Relaxed structures: P-62m Pd2Si(10-10) on Pnma Ba3GeO(010)

5 cells of Pd2Si(10-10) on 2 of Ba3GeO(010), with [1-213] along [001]; the film is strained by +4.1% and −3.1% in the plane and −0.3% along its normal. The learned potential PET-MAD placed the film on the substrate, for up to three pairs of terminations. DFT then relaxed up to 6 Å on each side of the interface, with the rest of the substrate held and the rest of the film rigid, and the same atoms of each slab alone.

The interface (60 Ba, 20 Ge, 20 O, 90 Pd and 45 Si atoms), relaxed in r2SCAN+rVV10:
235
Lattice="7.5074 0 0 0 15.1718 0 0 0 57.6" pbc="T T F"
Ba 5.199 1.669 7.147
O 4.145 3.684 7.085
Ba 5.199 9.255 7.147
O 4.145 11.27 7.085
Ba 5.694 5.381 7.254
Ba 5.694 12.967 7.254
Ba 2.91 3.92 9.225
Ba 2.91 11.506 9.225
Ba 0.664 0.147 9.405
Ge 7.208 3.423 9.383
Ba 0.664 7.733 9.405
Ge 7.208 11.009 9.383
Ge 3.862 7.307 9.481
Ge 3.862 14.893 9.481
Ba 5.333 1.646 11.637
Ba 5.843 5.399 11.612
Ba 5.333 9.232 11.637
Ba 5.843 12.985 11.612
O 0.057 7.572 11.967
O 0.057 15.158 11.967
O 3.684 3.782 12.062
O 3.684 11.368 12.062
Ba 1.61 2.164 12.457
Ba 2.143 5.957 12.457
Ba 1.61 9.75 12.457
Ba 2.143 13.543 12.457
Ge 3.682 0.236 14.73
Ba 4.296 3.687 14.73
Ge 0.071 4.029 14.73
Ba 6.965 7.48 14.73
Ge 3.682 7.822 14.73
Ba 4.296 11.273 14.73
Ge 0.071 11.615 14.73
Ba 6.965 15.066 14.73
Ba 1.61 2.164 17.002
Ba 2.143 5.957 17.002
Ba 1.61 9.75 17.002
Ba 2.143 13.543 17.002
O 0 0 17.405
O 3.754 3.793 17.405
O 0 7.586 17.405
O 3.754 11.379 17.405
Ba 5.364 1.629 17.808
Ba 5.897 5.422 17.808
Ba 5.364 9.215 17.808
Ba 5.897 13.008 17.808
Ba 0.542 0.106 20.08
Ge 7.436 3.557 20.08
Ba 3.212 3.899 20.08
Ge 3.825 7.35 20.08
Ba 0.542 7.692 20.08
Ge 7.436 11.143 20.08
Ba 3.212 11.485 20.08
Ge 3.825 14.936 20.08
Ba 5.364 1.629 22.353
Ba 5.897 5.422 22.353
Ba 5.364 9.215 22.353
Ba 5.897 13.008 22.353
O 0 0 22.755
O 3.754 3.793 22.755
O 0 7.586 22.755
O 3.754 11.379 22.755
Ba 1.61 2.164 23.158
Ba 2.143 5.957 23.158
Ba 1.61 9.75 23.158
Ba 2.143 13.543 23.158
Ge 3.682 0.236 25.431
Ba 4.296 3.687 25.431
Ge 0.071 4.029 25.431
Ba 6.965 7.48 25.431
Ge 3.682 7.822 25.431
Ba 4.296 11.273 25.431
Ge 0.071 11.615 25.431
Ba 6.965 15.066 25.431
Ba 1.61 2.164 27.703
Ba 2.143 5.957 27.703
Ba 1.61 9.75 27.703
Ba 2.143 13.543 27.703
O 7.495 7.621 27.895
O 3.694 3.842 28.002
O 7.503 0.013 28.142
O 3.806 11.42 28.114
Ba 5.351 1.787 28.378
Ba 5.862 13.07 28.443
Ba 5.882 5.579 28.51
Ba 5.479 9.289 28.553
Ge 3.612 15.019 30.261
Ge 7.211 3.401 30.513
Ge 0.093 11.118 30.461
Ge 3.88 7.312 30.57
Ba 0.394 0.141 30.774
Ba 2.85 3.999 30.863
Ba 3.396 11.764 31.056
Ba 1.03 7.973 31.728
Ba 5.718 5.174 32.813
Ba 4.529 1.306 32.945
O 3.854 3.637 33.019
Ba 5.03 8.816 33.168
Ba 7.033 12.085 33.352
O 4.472 11.283 33.516
Si 3.962 11.419 35.091
Pd 3.493 3.928 35.234
Si 1.208 5.141 35.188
Pd 0.438 7.37 35.167
Pd 1.906 10.291 35.316
Si 7.406 2.031 35.449
Pd 3.553 13.786 35.383
Pd 6.42 4.181 35.492
Si 2.72 8.001 35.501
Pd 2.151 1.05 35.648
Si 5.881 14.215 35.62
Pd 5.027 1.346 35.77
Pd 5.029 6.829 35.79
Pd 6.8 9.776 35.769
Pd 0.767 13.062 35.921
Pd 4.24 9.434 36.666
Pd 5.663 12.124 36.677
Pd 1.275 3.395 36.865
Pd 2.648 6.065 36.896
Pd 7.361 0.217 36.977
Si 3.443 2.369 37.223
Si 4.785 4.843 37.167
Si 0.483 11.135 37.245
Si 6.395 8.046 37.258
Si 2.168 14.463 37.265
Pd 7.434 5.809 37.493
Pd 2.976 11.85 37.472
Pd 1.665 8.6 37.68
Pd 6.29 2.658 37.84
Pd 4.805 14.567 37.862
Pd 4.4 7.381 38.729
Pd 6.041 10.242 38.736
Pd 7.412 13.213 38.746
Pd 1.574 1.253 38.775
Pd 3.009 4.193 38.861
Si 3.456 9.747 39.048
Si 0.445 3.812 39.144
Si 1.835 6.602 39.14
Si 4.848 12.505 39.091
Si 6.428 0.619 39.203
Pd 4.212 1.702 39.443
Pd 5.676 4.827 39.448
Pd 7.18 7.758 39.501
Pd 1.248 10.784 39.46
Pd 2.667 13.83 39.482
Si 2.629 0.611 40.971
Pd 6.52 2.429 40.97
Pd 1.784 2.93 40.973
Si 4.131 3.645 40.971
Pd 0.514 5.463 40.97
Pd 3.286 5.964 40.973
Si 5.633 6.679 40.971
Pd 2.015 8.497 40.97
Pd 4.787 8.999 40.973
Si 7.134 9.714 40.971
Pd 3.517 11.532 40.97
Pd 6.289 12.033 40.973
Si 1.128 12.748 40.971
Pd 5.018 14.566 40.97
Pd 0.283 15.067 40.973
Pd 4.206 1.712 42.453
Pd 5.707 4.747 42.453
Pd 7.209 7.781 42.453
Pd 1.203 10.815 42.453
Pd 2.704 13.85 42.453
Si 6.389 0.614 42.83
Si 0.383 3.648 42.83
Si 1.885 6.683 42.83
Si 3.386 9.717 42.83
Si 4.888 12.752 42.83
Pd 1.505 1.183 43.174
Pd 3.006 4.217 43.174
Pd 4.508 7.252 43.174
Pd 6.009 10.286 43.174
Pd 0.003 13.321 43.174
Pd 6.006 2.701 44.351
Pd 0 5.735 44.351
Pd 1.502 8.77 44.351
Pd 3.003 11.804 44.351
Pd 4.505 14.838 44.351
Si 3.387 2.129 44.695
Si 4.888 5.163 44.695
Si 6.39 8.198 44.695
Si 0.384 11.232 44.695
Si 1.885 14.267 44.695
Pd 7.208 0.197 45.07
Pd 1.202 3.232 45.07
Pd 2.703 6.266 45.07
Pd 4.205 9.3 45.07
Pd 5.706 12.335 45.07
Pd 2.033 0.913 46.511
Si 7.112 2.14 46.51
Pd 3.535 3.947 46.511
Si 1.106 5.174 46.51
Pd 5.036 6.982 46.511
Si 2.608 8.209 46.51
Pd 6.538 10.016 46.511
Si 4.109 11.243 46.51
Pd 0.532 13.05 46.511
Si 5.611 14.277 46.51
Pd 4.765 1.43 46.579
Pd 6.267 4.465 46.579
Pd 0.261 7.499 46.579
Pd 1.762 10.533 46.579
Pd 3.264 13.568 46.579
Pd 7.238 0.179 47.939
Pd 1.232 3.213 47.939
Pd 2.733 6.247 47.939
Pd 4.235 9.282 47.939
Pd 5.736 12.316 47.939
Si 3.385 2.149 48.465
Si 4.886 5.184 48.465
Si 6.387 8.218 48.465
Si 0.382 11.252 48.465
Si 1.883 14.287 48.465
Pd 6.098 2.651 48.745
Pd 0.092 5.685 48.745
Pd 1.594 8.72 48.745
Pd 3.095 11.754 48.745
Pd 4.597 14.788 48.745
Pd 1.402 1.229 49.906
Pd 2.904 4.263 49.906
Pd 4.405 7.297 49.906
Pd 5.907 10.332 49.906
Pd 7.408 13.366 49.906
Si 6.407 0.616 50.154
Si 0.401 3.65 50.154
Si 1.903 6.684 50.154
Si 3.404 9.719 50.154
Si 4.906 12.753 50.154
Pd 4.247 1.686 50.55
Pd 5.748 4.72 50.55
Pd 7.25 7.755 50.55
Pd 1.244 10.789 50.55
Pd 2.745 13.823 50.55

The strained slab of P-62m Pd2Si(10-10) alone (90 Pd and 45 Si atoms), relaxed in r2SCAN+rVV10:
135
Lattice="7.5074 0 0 0 15.1718 0 0 0 28.8" pbc="T T F"
Pd 6.425 4.314 6.819
Pd 3.486 13.529 6.845
Pd 4.943 1.255 6.88
Si 7.222 2.051 6.925
Si 1.178 5.091 6.898
Pd 0.485 7.422 6.858
Pd 1.906 10.317 6.855
Si 4.138 11.194 6.9
Si 5.795 14.158 6.943
Si 2.793 8.076 6.951
Pd 2.071 0.908 7.121
Pd 3.565 3.872 7.116
Pd 6.578 9.965 7.1
Pd 5.085 6.939 7.184
Pd 0.589 12.99 7.187
Pd 2.688 6.173 8.344
Pd 4.232 9.316 8.343
Pd 5.681 12.252 8.338
Pd 7.244 0.175 8.356
Pd 1.197 3.221 8.362
Si 3.458 2.07 8.664
Si 4.936 5.067 8.66
Si 6.485 8.171 8.662
Si 0.428 11.128 8.664
Si 1.982 14.248 8.662
Pd 7.506 5.692 9.045
Pd 2.982 11.784 9.027
Pd 6.064 2.642 9.089
Pd 1.654 8.646 9.167
Pd 4.648 14.72 9.163
Pd 1.544 1.145 10.214
Pd 3.033 4.156 10.225
Pd 4.511 7.214 10.2
Pd 6.044 10.234 10.227
Pd 0.005 13.259 10.207
Si 6.407 0.601 10.597
Si 0.378 3.642 10.591
Si 1.864 6.605 10.591
Si 3.407 9.723 10.588
Si 4.867 12.681 10.587
Pd 4.197 1.678 10.925
Pd 5.692 4.723 10.93
Pd 7.189 7.745 10.927
Pd 1.197 10.783 10.925
Pd 2.682 13.82 10.928
Si 2.618 0.584 12.412
Pd 6.508 2.402 12.41
Pd 1.772 2.903 12.413
Si 4.119 3.618 12.412
Pd 0.502 5.436 12.41
Pd 3.274 5.937 12.413
Si 5.621 6.653 12.412
Pd 2.003 8.471 12.41
Pd 4.775 8.972 12.413
Si 7.122 9.687 12.412
Pd 3.505 11.505 12.41
Pd 6.277 12.006 12.413
Si 1.116 12.721 12.412
Pd 5.006 14.539 12.41
Pd 0.271 15.041 12.413
Pd 4.194 1.685 13.893
Pd 5.696 4.72 13.893
Pd 7.197 7.754 13.893
Pd 1.191 10.788 13.893
Pd 2.693 13.823 13.893
Si 6.377 0.587 14.271
Si 0.371 3.622 14.271
Si 1.873 6.656 14.271
Si 3.374 9.69 14.271
Si 4.876 12.725 14.271
Pd 1.493 1.156 14.614
Pd 2.995 4.191 14.614
Pd 4.496 7.225 14.614
Pd 5.998 10.259 14.614
Pd 7.499 13.294 14.614
Pd 5.994 2.674 15.791
Pd 7.496 5.708 15.791
Pd 1.49 8.743 15.791
Pd 2.991 11.777 15.791
Pd 4.493 14.811 15.791
Si 3.375 2.102 16.136
Si 4.876 5.137 16.136
Si 6.378 8.171 16.136
Si 0.372 11.205 16.136
Si 1.873 14.24 16.136
Pd 7.196 0.17 16.511
Pd 1.19 3.205 16.511
Pd 2.692 6.239 16.511
Pd 4.193 9.273 16.511
Pd 5.694 12.308 16.511
Pd 2.021 0.886 17.951
Pd 4.754 1.403 18.019
Si 7.101 2.113 17.95
Pd 3.523 3.92 17.951
Pd 6.255 4.438 18.019
Si 1.095 5.147 17.95
Pd 5.024 6.955 17.951
Pd 0.249 7.472 18.019
Si 2.596 8.182 17.95
Pd 6.526 9.989 17.951
Pd 1.751 10.507 18.019
Si 4.098 11.216 17.95
Pd 0.52 13.023 17.951
Pd 3.252 13.541 18.019
Si 5.599 14.251 17.95
Pd 7.226 0.152 19.379
Pd 1.22 3.186 19.379
Pd 2.722 6.221 19.379
Pd 4.223 9.255 19.379
Pd 5.725 12.289 19.379
Si 3.373 2.122 19.905
Si 4.874 5.157 19.905
Si 6.376 8.191 19.905
Si 0.37 11.226 19.905
Si 1.871 14.26 19.905
Pd 6.087 2.624 20.185
Pd 0.081 5.658 20.185
Pd 1.582 8.693 20.185
Pd 3.084 11.727 20.185
Pd 4.585 14.762 20.185
Pd 1.39 1.202 21.346
Pd 2.892 4.236 21.346
Pd 4.393 7.27 21.346
Pd 5.895 10.305 21.346
Pd 7.396 13.339 21.346
Si 6.395 0.589 21.594
Si 0.389 3.623 21.594
Si 1.891 6.657 21.594
Si 3.392 9.692 21.594
Si 4.894 12.726 21.594
Pd 4.235 1.659 21.991
Pd 5.737 4.693 21.991
Pd 7.238 7.728 21.991
Pd 1.232 10.762 21.991
Pd 2.734 13.796 21.991
